Relaxed structures: amorphous SiO2/HfO2 with an oxide layer of 50% Al and 50% Te

Each slab has the added oxide between SiO2 below and HfO2 above. Learned potentials melted, quenched and relaxed it. DFT then relaxed only its middle, for up to 12 steps.

A slab (Al4Hf24O110Si24Te4), relaxed in r2SCAN:
166
Lattice="10.5 0 0 0 10.5 0 0 0 29" pbc="T T F"
O 0.204 5.249 5.091
O 2.096 7.242 5.224
O 9.776 2.42 5.345
O 10 7.893 5.446
O 7.37 8.236 5.429
O 7.091 1.838 5.491
O 4.869 7.239 5.56
O 8.949 10.359 5.555
Si 0.604 6.722 5.711
Si 10.411 3.842 5.928
Si 8.625 1.405 5.977
Si 8.78 8.806 6.027
O 4.255 3.054 6.096
Si 3.409 7.758 6.069
O 3.461 9.398 6.093
Si 6.324 7.329 6.282
Si 5.748 2.313 6.378
O 1.421 3.504 6.51
O 7.015 5.874 6.471
O 9.135 4.276 6.84
O 5.224 0.851 6.9
Si 2.862 2.906 7.017
Si 3.783 0.12 7.124
O 2.651 1.291 7.087
O 6.499 3.457 7.25
Si 7.624 4.631 7.295
O 0.657 6.54 7.329
O 3.221 7.095 7.547
O 8.755 1.414 7.62
O 6.136 8.044 7.745
O 8.639 8.682 7.676
Si 1.826 6.92 8.37
O 3.176 3.6 8.476
Si 7.291 8.768 8.635
O 3.758 9.966 8.585
O 7.843 4.937 8.858
O 7.026 10.352 8.883
O 1.58 8.353 9.04
Si 8.163 0.983 9.07
O 2.157 5.776 9.486
Si 2.544 9.536 9.594
O 1.47 0.201 9.92
Si 2.729 4.28 9.901
O 9.397 0.516 9.968
O 7.389 2.094 9.974
O 7.757 8.206 10.043
Si 8.007 5.379 10.393
O 9.306 6.249 10.723
O 4.064 4.015 10.794
Si 0.135 10.44 10.811
O 1.595 3.652 10.889
O 6.597 6.162 10.899
O 3.226 9.086 10.983
O 4.473 0.924 11.213
Si 6.797 7.727 11.232
O 10.325 8.948 11.264
O 8.159 4.111 11.369
O 5.697 8.846 11.381
Si 7.499 2.663 11.476
Al 4.417 2.592 11.725
Si 4.439 9.895 11.71
Al 9.746 7.469 11.829
O 0.359 0.788 12.187
O 6.085 2.824 12.268
O 8.453 1.837 12.508
Al 1.663 3.761 12.623
O 7.823 7.663 12.595
Si 9.967 1.751 13.103
O 3.233 2.845 13.229
O 0.197 3.143 13.336
O 0.124 7.045 13.256
O 4.35 9.856 13.295
O 1.978 5.223 13.489
O 7.281 5.356 13.949
Si 1.531 6.66 13.981
Si 7.188 6.996 14.015
O 2.744 7.666 14.093
O 5.76 7.586 14.309
Al 4.222 8.5 14.326
Te 6.737 3.626 14.543
O 9.769 1.078 14.598
O 4.957 4.257 14.736
Si 3.818 3.015 14.781
O 4.828 1.777 15.144
O 8.371 7.353 15.103
O 0.897 6.665 15.596
Te 9.63 5.968 15.665
Te 10.142 10.079 15.678
O 4.075 9.396 15.846
O 2.767 3.365 15.96
O 7.358 3.861 16.334
Te 5.215 0.243 16.383
O 1.202 0.178 16.468
O 8.852 0.16 16.884
O 9.315 6.516 17.385
O 3.902 0.978 17.552
Hf 2.443 3.684 17.89
O 3.586 5.457 18.05
O 5.951 9.505 18.051
O 6.307 1.744 18.229
O 1.105 5.174 18.18
Hf 7.349 3.512 18.344
O 6.305 5.384 18.286
O 0.904 8.653 18.255
O 3.428 8.721 18.27
Hf 2.211 10.381 18.285
O 1.469 1.925 18.42
Hf 7.731 0.137 18.621
Hf 2.38 7.042 18.577
O 8.384 8.683 18.644
O 8.826 2.173 18.737
Hf 7.794 6.764 18.852
O 8.637 4.793 19.195
O 3.806 3.369 19.412
Hf 4.886 5.28 19.68
Hf 4.906 8.893 19.721
Hf 4.949 1.691 19.776
Hf 10.47 1.725 19.794
Hf 10.419 5.325 19.831
Hf 10.115 8.776 19.807
O 3.751 0.094 19.955
O 9.163 0.075 20.041
O 3.816 7.019 20.018
O 1.115 10.473 20.135
O 6.253 3.518 20.194
O 1.17 6.991 20.225
O 9.188 6.977 20.249
O 6.316 7.15 20.198
O 6.356 0.073 20.296
O 0.786 3.554 20.321
O 5.162 1.791 21.907
O 10.414 1.792 21.906
O 5.162 5.292 21.908
O 10.413 5.29 21.903
O 5.163 8.79 21.904
O 10.412 8.797 21.905
O 2.441 1.796 22.1
O 7.691 1.789 22.105
O 2.441 5.294 22.102
O 7.689 5.288 22.102
O 2.44 8.796 22.097
O 7.69 8.792 22.103
Hf 1.324 0.046 22.386
Hf 6.576 0.041 22.391
Hf 1.327 3.545 22.388
Hf 6.575 3.538 22.392
Hf 1.327 7.046 22.385
Hf 6.576 7.04 22.39
Hf 3.91 1.792 23.491
Hf 9.164 1.79 23.493
Hf 3.913 5.293 23.493
Hf 9.163 5.29 23.489
Hf 3.91 8.794 23.488
Hf 9.163 8.793 23.491
O 2.76 0.045 23.916
O 5.201 0.041 23.859
O 8.012 0.041 23.924
O 10.454 0.046 23.861
O 2.765 3.545 23.917
O 5.207 3.541 23.865
O 8.016 3.541 23.919
O 10.458 3.544 23.861
O 2.767 7.046 23.912
O 5.209 7.045 23.864
O 8.018 7.04 23.914
O 10.459 7.045 23.858

A slab (Al4Hf24O110Si24Te4), relaxed in r2SCAN:
166
Lattice="10.5 0 0 0 10.5 0 0 0 29" pbc="T T F"
O 5.003 0.852 5.149
O 7.592 0.254 5.158
O 8.409 8.034 5.164
O 2.281 0.068 5.435
O 10.147 10.115 5.384
O 7.334 5.437 5.536
O 4.732 4.597 5.598
O 6.743 2.852 5.704
Si 8.635 9.6 5.686
Si 6.46 1.243 5.819
Si 3.574 0.929 5.947
O 3.147 2.494 5.902
O 2.041 4.934 5.872
O 9.927 5.965 5.969
Si 8.407 6.592 5.994
Si 6.264 4.363 6.154
Si 3.355 4.049 6.287
Si 0.918 10.482 6.333
Si 0.693 5.272 6.74
O 0.814 1.424 7.055
O 8.428 9.501 7.295
O 3.861 0.274 7.423
O 6.341 0.931 7.411
O 0.218 3.897 7.404
O 7.872 6.981 7.486
O 0.94 9.397 7.537
O 5.873 8.886 7.602
O 6.105 4.55 7.785
O 3.555 4.084 7.912
O 1.153 6.205 7.967
Si 7.405 8.448 7.991
Si 0.314 2.493 8.146
Si 5.293 10.36 8.063
O 9.287 2.164 8.539
Si 4.897 4.13 8.826
Si 0.596 9.437 9.12
O 1.199 2.567 9.518
O 5.315 2.744 9.525
Si 1.172 6.642 9.538
O 9.8 10.316 9.511
O 5.246 0.118 9.643
O 0.243 7.955 9.607
O 7.56 8.533 9.586
Si 9.037 1.211 9.824
O 2.713 6.99 9.867
O 1.922 9.939 9.927
O 4.647 5.17 9.995
O 7.492 1.236 10.162
Si 5.901 1.477 10.313
O 5.231 7.644 10.316
Si 4.078 6.556 10.607
O 0.569 5.736 10.749
Si 6.7 8.05 10.868
O 9.844 1.737 11.14
Si 0.862 2.311 11.104
O 7.512 6.819 11.533
Si 2.249 10.196 11.491
O 1.974 1.298 11.716
O 5.486 1.418 11.85
O 8.942 4.674 11.912
O 6.562 9.187 11.975
O 0.913 3.607 12.054
Si 0.037 4.969 12.076
O 3.656 9.792 12.085
O 3.851 6.317 12.168
O 1.101 9.333 12.331
Al 5.294 10.27 12.395
Si 7.678 5.532 12.483
O 6.315 4.726 12.611
Al 4.748 5.252 13.144
Te 10.136 9.725 13.445
O 0.146 5.651 13.583
O 3.888 3.847 13.693
O 0.003 1.013 13.765
O 8.116 6.027 14.01
O 5.74 10.474 14.114
Te 3.42 2.129 14.166
O 5.158 6.203 14.661
O 7.307 2.242 14.822
Si 9.521 5.693 14.801
O 1.832 2.601 15.009
Si 6.206 1.139 15.144
O 0.419 9.388 15.118
O 9.334 4.281 15.606
Te 6.452 8.779 15.645
Hf 0.959 0.822 15.69
O 4.854 1.895 15.653
O 2.889 0.4 15.879
Al 8.539 2.779 15.902
O 9.713 6.866 15.918
Te 5.854 5.098 15.967
O 6.786 0.097 16.312
O 9.589 1.467 16.337
O 4.246 4.24 16.326
O 4.733 8.546 16.254
O 7.203 8.137 17.302
O 5.46 6.116 17.558
Hf 3.761 0.688 17.66
O 7.899 2.909 17.674
O 0.895 0.528 17.79
O 2.651 2.521 17.85
O 8 5.673 17.84
Hf 9.244 7.367 17.791
O 2.802 9.343 17.928
O 2.973 6.068 18.065
Hf 4.144 7.878 18.162
O 8.901 9.529 18.249
Hf 9.387 0.958 18.314
Hf 3.864 4.092 18.267
O 5.073 2.214 18.376
Al 9.087 4.306 18.392
O 10.339 5.57 18.528
O 5.255 9.947 18.488
O 10.194 2.944 18.726
O 0.434 7.921 18.849
Hf 6.984 9.314 19.218
Hf 1.405 2.267 19.428
Hf 6.676 2.661 19.373
Hf 6.693 6.02 19.365
Hf 1.511 6.196 19.39
Hf 1.406 9.606 19.373
O 5.44 4.379 19.566
O 5.563 7.691 19.58
O 7.683 0.841 19.69
O 2.821 0.715 19.796
O 2.406 4.203 19.818
O 8.113 7.566 19.804
O 8.032 4.246 19.899
O 2.757 7.825 19.918
O 0.088 0.666 19.995
O 1.583 2.484 21.5
O 6.832 2.487 21.511
O 1.58 5.988 21.505
O 6.828 5.99 21.517
O 1.579 9.479 21.5
O 6.826 9.483 21.513
O 4.112 2.483 21.701
O 9.359 2.485 21.706
O 4.111 5.983 21.698
O 9.357 5.985 21.705
O 4.108 9.481 21.706
O 9.355 9.481 21.709
Hf 2.998 0.732 21.983
Hf 8.247 0.733 21.995
Hf 2.997 4.233 21.983
Hf 8.245 4.234 21.998
Hf 2.994 7.731 21.986
Hf 8.241 7.733 22
Hf 0.337 2.481 23.089
Hf 5.582 2.482 23.095
Hf 0.331 5.982 23.091
Hf 5.576 5.982 23.098
Hf 0.335 9.479 23.09
Hf 5.58 9.481 23.098
O 1.63 0.729 23.454
O 4.435 0.734 23.517
O 6.877 0.735 23.466
O 9.69 0.733 23.518
O 1.63 4.229 23.457
O 4.433 4.235 23.515
O 6.876 4.23 23.472
O 9.689 4.235 23.519
O 1.63 7.735 23.464
O 4.433 7.729 23.517
O 6.876 7.737 23.478
O 9.688 7.73 23.522

A slab (Al4Hf24O110Si24Te4), relaxed in r2SCAN:
166
Lattice="10.5 0 0 0 10.5 0 0 0 29" pbc="T T F"
O 1.678 7.81 5.025
O 2.26 10.498 5.258
O 1.025 2.388 5.468
O 1.518 5.007 5.523
O 9.948 6.637 5.49
O 4.038 8.484 5.677
O 7.526 5.428 5.796
Si 1.042 6.544 5.807
Si 2.509 8.99 5.783
Si 2.102 1.363 6.133
O 3.497 2.172 6.123
O 5.747 3.474 6.198
Si 0.705 3.779 6.243
O 9.637 4.157 6.216
O 5.216 6.1 6.158
O 5.687 0.768 6.283
Si 9.001 5.64 6.345
Si 6.244 4.941 6.644
Si 4.978 2.168 6.737
Si 4.938 7.596 6.686
O 6.199 8.6 6.958
O 2.074 9.091 7.336
O 1.365 6.654 7.406
Si 6.011 10.142 7.424
O 1.629 1.094 7.682
O 0.963 3.523 7.845
O 8.922 6.267 7.837
O 7.383 0.137 8.092
O 9.574 1.588 8.141
O 4.189 7.248 8.054
O 6.573 4.87 8.251
Si 1.471 7.997 8.331
O 4.911 2.234 8.381
O 4.709 10.22 8.45
Si 0.591 2.062 8.485
O 10.448 8.305 8.758
Si 8.236 1.189 8.96
O 7.369 2.531 9.031
Si 9.533 6.967 9.183
Si 4.569 1.02 9.414
Si 6.708 3.901 9.512
Si 3.845 7.142 9.592
O 2.38 7.885 9.676
O 3.583 5.593 9.882
O 0.063 5.938 10.039
O 3.147 1.073 10.143
O 0.796 2.088 10.084
O 8.369 7.465 10.181
O 5.361 3.733 10.393
O 8.566 0.779 10.54
O 7.77 4.629 10.45
O 5.663 0.954 10.605
O 4.929 7.765 10.59
Si 2.156 2.07 10.957
Si 4.083 4.521 10.991
O 2.807 3.528 11.069
Te 1.133 6.416 11.615
O 10.497 7.936 11.854
Si 8.094 4.376 12.004
Si 8.598 1.391 12.06
O 8.956 2.974 12.073
Si 5.649 0.58 12.172
Te 8.592 7.673 12.178
Si 5.099 8.02 12.191
O 8.848 5.788 12.328
O 5.743 9.495 12.33
O 1.866 1.544 12.445
O 4.352 5.246 12.358
O 7.045 1.175 12.813
O 3.605 8.038 12.802
O 6.143 7.035 12.926
O 4.401 1.19 12.967
O 6.883 4.212 12.996
O 0.687 5.359 13.1
O 9.304 0.547 13.232
Si 2.904 1.084 13.608
Al 5.678 5.341 13.56
O 2.508 10.101 14.013
Si 2.805 8.527 14.143
O 9.137 7.422 14.159
O 1.439 7.698 14.189
Al 7.993 0.378 14.436
O 4.75 4.246 14.713
O 2.861 1.995 14.928
Hf 0.19 6.293 14.908
O 7.35 9.361 14.888
O 6.478 5.864 15.209
O 0.056 4.163 15.444
O 3.75 8.289 15.43
Hf 7.562 7.523 15.568
Te 3.21 3.7 15.76
O 7.994 1.393 15.866
Al 5.64 4.707 16.35
Te 9.107 3.545 16.418
O 9.07 6.399 16.422
O 1.554 6.429 16.458
O 4.637 3.094 16.83
O 4.265 5.671 16.857
Hf 3.445 7.327 17.104
O 6.967 7.674 17.514
O 9.778 2.181 17.571
Hf 8.061 0.774 17.846
O 6.7 4.658 17.795
O 9.276 9.775 17.814
O 6.135 0.037 18.045
O 2.172 4.143 17.956
O 9.648 4.582 18.092
O 3.059 10.4 18.087
Hf 0.955 5.803 18.302
Hf 8.118 6.203 18.453
Al 4.554 0.638 18.587
O 4.524 8.035 18.687
O 2.127 7.369 18.776
O 9.964 7.059 18.873
O 4.522 2.218 19.334
O 7.846 2.317 19.259
Hf 6.26 8.829 19.382
Hf 9.857 3.157 19.648
Hf 2.744 3.303 19.631
Hf 6.157 3.656 19.562
Hf 9.562 8.895 19.576
Hf 2.74 9.127 19.55
O 1.032 2.206 19.797
O 7.767 7.589 19.887
O 0.87 9.745 20.03
O 7.923 10.14 19.991
O 4.436 4.658 20.056
O 0.891 4.773 20.088
O 7.845 4.844 20.069
O 4.564 10.101 20.11
O 2.676 3.618 21.706
O 6.178 3.618 21.707
O 9.678 3.619 21.709
O 2.678 8.868 21.695
O 6.175 8.87 21.696
O 9.678 8.873 21.694
O 2.677 0.894 21.89
O 6.177 0.894 21.893
O 9.677 0.899 21.891
O 2.678 6.142 21.901
O 6.178 6.142 21.899
O 9.678 6.145 21.889
Hf 0.927 5.027 22.19
Hf 4.428 5.028 22.191
Hf 7.928 5.027 22.191
Hf 0.926 10.28 22.177
Hf 4.426 10.278 22.175
Hf 7.927 10.281 22.176
Hf 2.677 2.36 23.285
Hf 6.177 2.36 23.288
Hf 9.678 2.361 23.289
Hf 2.678 7.616 23.282
Hf 6.179 7.617 23.282
Hf 9.678 7.615 23.276
O 0.926 8.906 23.648
O 4.425 8.907 23.649
O 7.924 8.906 23.645
O 0.927 1.211 23.708
O 4.426 1.211 23.706
O 7.927 1.211 23.71
O 0.928 3.654 23.662
O 4.426 3.653 23.66
O 7.926 3.653 23.664
O 0.923 6.466 23.711
O 4.428 6.466 23.714
O 7.931 6.467 23.711

A slab (Al4Hf24O110Si24Te4), relaxed in r2SCAN:
166
Lattice="10.5 0 0 0 10.5 0 0 0 29" pbc="T T F"
O 0.426 2.668 5.047
O 5.72 2.302 5.112
O 3.056 2.138 5.169
O 8.345 2.953 5.199
O 6.562 4.777 5.678
Si 6.883 3.196 5.807
Si 9.728 3.36 5.907
Si 4.426 1.811 5.96
Si 1.737 2.535 6.003
O 10.031 4.957 6.033
O 4.343 6.039 6.002
O 3.531 8.483 6.08
O 1.696 6.511 6.181
O 4.562 0.267 6.336
Si 3.181 6.99 6.582
Si 5.746 5.693 6.726
O 1.871 3.975 6.771
Si 0.891 5.282 6.873
O 1.403 1.349 7.079
O 6.633 6.939 7.215
Si 4.098 9.515 7.203
O 4.299 2.592 7.383
O 6.863 2.815 7.402
O 9.836 2.84 7.462
O 9.449 0.381 7.937
Si 0.095 1.511 8.034
O 5.412 4.876 8.088
O 5.341 8.984 8.092
Si 5.512 3.273 8.202
O 3.284 7.019 8.217
O 7.892 8.933 8.264
O 0.522 5.616 8.411
Si 6.588 8.017 8.419
O 2.936 9.624 8.355
Si 1.839 6.644 9.136
Si 8.563 10.151 9.094
O 0.985 7.989 9.345
O 0.417 1.72 9.576
O 5.747 2.594 9.628
O 7.316 0.46 9.772
O 6.421 7.491 9.931
Si 3.384 9.766 9.938
Te 8.645 5.139 9.987
O 4.543 0.379 10.094
O 9.682 9.698 10.19
Si 5.951 1.167 10.396
O 1.902 3.574 10.453
O 2.266 6.04 10.538
Si 0.631 9.044 10.538
O 4.002 8.401 10.601
Si 0.538 2.819 10.737
O 9.662 3.752 10.726
O 1.938 10.023 10.67
O 4.325 4.46 10.81
O 7.061 4.758 10.872
O 9.328 6.481 11.056
Si 5.396 7.833 11.19
Si 2.773 4.665 11.323
Si 5.609 4.891 11.699
O 6.111 1.396 11.953
O 5.338 6.459 12.009
O 0.463 8.277 11.95
O 0.523 2.065 12.14
O 5.978 8.91 12.241
Si 9.688 7.383 12.42
O 8.457 8.394 12.629
O 2.559 4.575 12.868
O 5.8 4.025 12.994
Al 5.74 2.331 13.349
Si 7.092 8.72 13.415
O 9.437 0.749 13.675
O 9.937 6.465 13.668
Te 0.613 1.619 13.968
O 4.093 2.247 14.037
O 7.197 10.08 14.262
O 7.147 2.11 14.508
O 6.718 7.579 14.462
Si 8.148 0.801 14.686
O 10.346 3.095 14.719
Te 3.691 3.841 15.015
O 7.082 5.088 15.155
Al 10.264 6.81 15.333
O 0.608 8.366 15.382
Si 7.062 6.593 15.706
Te 2.395 8.766 15.738
O 2.15 3.169 15.927
O 0.831 5.677 16.109
O 2.051 0.032 16.209
O 8.706 0.855 16.171
O 5.155 3.343 16.159
Hf 7.186 3.451 16.21
O 8.662 6.832 16.224
Al 0.429 3.897 16.287
O 9.106 4.001 16.744
O 5.983 6.781 16.873
O 2.611 7.811 17.37
O 0.305 1.884 17.869
O 7.029 2.097 17.875
O 7.01 4.709 18.024
O 3.761 2.023 18.085
O 0.567 4.421 18.101
Hf 9.062 5.643 18.085
O 0.196 9.896 18.082
O 3.88 10.021 18.067
O 7.151 10.037 18.13
Hf 9.032 0.61 18.159
Hf 2.054 0.783 18.215
O 3.821 5.145 18.165
Hf 1.913 5.986 18.299
Al 5.55 5.871 18.386
Hf 5.441 0.829 18.484
O 0.043 6.964 18.5
O 7.983 7.033 19.032
O 5.31 7.432 19.32
Hf 3.733 3.477 19.542
Hf 3.718 8.63 19.516
Hf 0.244 3.121 19.595
Hf 7.202 3.329 19.578
Hf 0.349 8.624 19.568
Hf 7.102 8.627 19.564
O 8.931 2.023 19.656
O 2.002 2.163 19.808
O 2.136 7.393 19.795
O 5.494 2.195 19.941
O 9.016 4.592 19.915
O 1.989 9.969 19.932
O 2.022 4.707 20.041
O 5.522 4.739 20.008
O 8.989 9.671 19.968
O 5.42 9.954 20.071
O 0.234 3.53 21.682
O 3.737 3.53 21.679
O 7.244 3.528 21.682
O 0.234 8.781 21.671
O 3.735 8.782 21.672
O 7.239 8.777 21.674
O 0.234 0.808 21.866
O 3.738 0.808 21.868
O 7.237 0.805 21.863
O 0.232 6.055 21.874
O 3.734 6.054 21.875
O 7.237 6.054 21.874
Hf 1.982 4.941 22.165
Hf 5.485 4.942 22.166
Hf 8.984 4.937 22.169
Hf 1.984 10.194 22.152
Hf 5.486 10.191 22.155
Hf 8.985 10.188 22.152
Hf 0.234 2.273 23.261
Hf 3.737 2.277 23.261
Hf 7.238 2.27 23.261
Hf 0.233 7.529 23.258
Hf 3.732 7.53 23.258
Hf 7.235 7.527 23.261
O 1.987 3.567 23.636
O 5.484 3.568 23.636
O 8.986 3.565 23.644
O 1.981 8.821 23.624
O 5.481 8.822 23.63
O 8.985 8.82 23.63
O 1.985 1.126 23.68
O 5.489 1.126 23.684
O 8.983 1.121 23.682
O 1.982 6.38 23.689
O 5.484 6.382 23.688
O 8.982 6.378 23.691

A slab (Al4Hf24O110Si24Te4), relaxed in r2SCAN:
166
Lattice="10.5 0 0 0 10.5 0 0 0 29" pbc="T T F"
O 8.34 2.939 5.04
O 9.342 5.638 5.279
O 2.795 9.296 5.47
O 4.373 0.968 5.628
O 0.444 3.66 5.638
O 0.24 7.899 5.604
Si 9.357 4.074 5.726
O 2.63 5.498 5.745
O 7.881 7.636 6
Si 9.432 7.019 6.147
O 5.598 9.187 6.05
O 2.979 3.093 6.245
O 5.832 3.13 6.168
Si 4.148 9.952 6.176
O 5.072 6.774 6.338
Si 1.552 8.604 6.343
Si 7.42 2.819 6.448
Si 1.805 4.212 6.37
Si 4.413 2.364 6.476
Si 6.339 7.835 6.615
Si 3.541 6.37 6.793
O 8.438 3.956 7.124
O 2.469 7.542 7.208
O 0.802 9.751 7.207
O 7.462 1.465 7.382
O 9.897 6.681 7.687
O 1.189 4.68 7.827
O 3.784 10.035 7.768
O 4.423 2.023 8.065
O 3.766 5.393 8.068
O 6.7 7.83 8.192
Si 0.62 0.262 8.446
O 9.77 1.144 8.432
O 1.883 1.278 8.446
Si 3.447 0.871 8.63
Si 0.252 5.694 8.688
Si 8.202 1.289 8.836
O 7.703 2.617 9.643
O 9.667 4.851 9.555
O 5.82 5.705 9.597
Si 6.62 7.127 9.626
Si 4.2 5.497 9.679
O 0.619 9.806 9.74
O 1.119 6.471 9.837
O 7.88 0.058 9.866
O 3.765 0.482 10.116
O 8.014 6.757 10.356
O 5.833 8.296 10.412
O 3.761 4.123 10.456
O 3.777 6.839 10.595
Si 8.903 5.475 10.838
Si 7.352 2.932 11.201
Si 0.576 9.738 11.343
Si 4.639 7.978 11.44
Si 8.096 0.077 11.503
Si 0.947 6.677 11.467
Si 3.305 0.317 11.638
O 5.817 3.146 11.575
O 8.105 4.307 11.605
Si 4.235 3.287 11.827
O 0.929 8.252 11.813
O 1.708 0.245 11.925
O 9.993 6.066 11.872
O 9.627 10.174 11.889
O 7.932 1.631 11.99
O 3.881 9.317 11.976
O 3.759 1.756 12.228
O 7.084 9.64 12.299
O 2.06 6.012 12.388
O 5.425 7.361 12.758
O 3.699 4.123 13.082
Si 2.663 5.241 13.696
Te 6.833 8.246 13.73
O 1.42 4.624 14.501
Te 8.987 2.57 14.607
O 7.14 2.9 14.555
O 3.542 6.175 14.644
O 5.748 9.469 14.564
O 6.486 6.625 15.17
O 2.81 10.095 15.224
Te 0.98 9.846 15.528
O 9.514 4.019 15.675
Al 4.752 6.632 15.738
Al 4.471 9.756 15.788
O 8.534 1.264 15.892
Al 0.541 4.892 16.04
O 0.638 1.029 16.251
Te 2.739 2.605 16.257
O 4.398 3.554 16.398
O 4.336 8.152 16.425
O 4.961 0.79 16.51
Hf 6.534 2.265 16.502
Al 7.075 5.744 16.663
O 0.144 6.379 16.828
O 1.757 4.009 17.017
O 6.979 4.078 17.009
O 0.607 9.114 17.205
O 5.421 6.07 17.346
O 8.132 6.45 17.852
Hf 9.635 0.864 18.111
O 7.725 1.664 18.052
O 2.858 1.964 18.056
Hf 9.82 7.652 18.139
O 8.686 9.376 18.17
O 3.253 6.041 18.32
O 3.256 9.473 18.313
O 5.79 9.475 18.311
O 10.459 2.554 18.445
Hf 4.535 4.364 18.408
O 5.435 2.462 18.496
Hf 4.533 7.779 18.538
Hf 4.579 0.605 18.736
O 0.669 0.414 19.511
O 0.834 7.626 19.489
Hf 1.514 2.545 19.685
O 5.982 4.568 19.702
Hf 7.284 9.441 19.697
Hf 7.122 2.455 19.803
Hf 1.937 5.892 19.817
Hf 7.479 5.905 19.791
O 6.132 7.508 19.765
Hf 1.94 9.441 19.792
O 3.283 4.045 20.026
O 0.778 4.371 19.995
O 8.575 0.743 20.145
O 6.035 0.644 20.156
O 8.422 4.114 20.217
O 8.704 7.626 20.151
O 3.212 0.655 20.261
O 3.33 7.719 20.256
O 2.166 2.418 21.86
O 7.418 2.417 21.851
O 2.167 5.917 21.862
O 7.419 5.917 21.85
O 2.166 9.419 21.861
O 7.417 9.418 21.851
O 9.946 5.915 22.049
O 4.692 2.413 22.056
O 9.945 2.414 22.051
O 4.692 5.912 22.054
O 4.692 9.413 22.056
O 9.944 9.413 22.052
Hf 3.579 0.664 22.348
Hf 8.831 0.663 22.336
Hf 3.579 4.163 22.347
Hf 8.831 4.164 22.335
Hf 3.58 7.663 22.346
Hf 8.832 7.663 22.335
Hf 0.914 2.413 23.443
Hf 6.168 2.412 23.438
Hf 0.914 5.913 23.443
Hf 6.168 5.912 23.437
Hf 0.914 9.412 23.444
Hf 6.168 9.412 23.438
O 2.208 0.666 23.82
O 7.461 0.666 23.808
O 2.208 4.163 23.819
O 7.461 4.165 23.806
O 2.209 7.665 23.817
O 7.46 7.664 23.805
O 5.021 0.662 23.869
O 10.268 0.663 23.864
O 5.021 4.163 23.868
O 10.267 4.164 23.865
O 5.021 7.662 23.869
O 10.267 7.662 23.865
